Relaxed crystal structures

Lu2Mn2O7 (Fd-3m), relaxed in r2SCAN+U:
{"group": "Fd-3m", "origin": 2, "cell": {"a": 9.811}, "sites": [["Lu", "16c", 0, 0, 0], ["Mn", "16d", 0.5, 0.5, 0.5], ["O", "8a", 0.125, 0.125, 0.125], ["O", "48f", 0.4195, 0.125, 0.125]]}

HoMnO3 (Pnma), relaxed in r2SCAN+U:
{"group": "Pnma", "cell": {"a": 5.815, "b": 7.357, "c": 5.244}, "sites": [["Ho", "4c", 0.0848, 0.25, 0.4811], ["Mn", "4a", 0, 0, 0], ["O", "4c", 0.4588, 0.25, 0.6182], ["O", "8d", 0.1725, 0.5558, 0.7001]]}

BaMnO3 (P63/mmc), relaxed in r2SCAN+U:
{"group": "P6_3/mmc", "cell": {"a": 5.647, "c": 9.227}, "sites": [["Ba", "2a", 0, 0, 0], ["Ba", "2c", "1/3", "2/3", 0.25], ["Mn", "4f", "1/3", "2/3", 0.6124], ["O", "6g", 0.5, 0, 0], ["O", "6h", 0.8118, 0.6236, 0.25]]}

BaMnO3 (Pm-3m), relaxed in r2SCAN+U:
{"group": "Pm-3m", "cell": {"a": 3.908}, "sites": [["Ba", "1a", 0, 0, 0], ["Mn", "1b", 0.5, 0.5, 0.5], ["O", "3c", 0, 0.5, 0.5]]}

NdMnO3 (Pnma), relaxed in r2SCAN+U:
{"group": "Pnma", "cell": {"a": 5.852, "b": 7.594, "c": 5.436}, "sites": [["Nd", "4c", 0.071, 0.25, 0.4854], ["Mn", "4a", 0, 0, 0], ["O", "4c", 0.4769, 0.25, 0.5907], ["O", "8d", 0.1838, 0.5456, 0.7145]]}

MnAsO4 (P21/c), relaxed in r2SCAN+U:
{"group": "P2_1/c", "cell": {"a": 4.806, "b": 8.964, "c": 7.993, "beta": 122.96}, "sites": [["Mn", "2a", 0, 0, 0], ["Mn", "2d", 0.5, 0, 0.5], ["As", "4e", 0.1825, 0.18, 0.7186], ["O", "4e", 0.1438, 0.1303, 0.2273], ["O", "4e", 0.1734, 0.6238, 0.9871], ["O", "4e", 0.2458, 0.1225, 0.9367], ["O", "4e", 0.4871, 0.6209, 0.7858]]}

Mn2O(BO3) (P21/c), relaxed in r2SCAN+U:
{"group": "P2_1/c", "cell": {"a": 3.262, "b": 9.521, "c": 9.802, "beta": 108.5}, "sites": [["Mn", "4e", 0.1038, 0.0975, 0.3256], ["Mn", "4e", 0.28, 0.616, 0.5601], ["B", "4e", 0.44, 0.1713, 0.6354], ["O", "4e", 0.1053, 0.5115, 0.3869], ["O", "4e", 0.3673, 0.2458, 0.5082], ["O", "4e", 0.3549, 0.0322, 0.6287], ["O", "4e", 0.408, 0.7389, 0.7324]]}

BaMnO3 (P63/mmc), relaxed in r2SCAN+U:
{"group": "P6_3/mmc", "cell": {"a": 5.715, "c": 4.842}, "sites": [["Ba", "2c", "1/3", "2/3", 0.25], ["Mn", "2a", 0, 0, 0], ["O", "6h", 0.8518, 0.7036, 0.25]]}
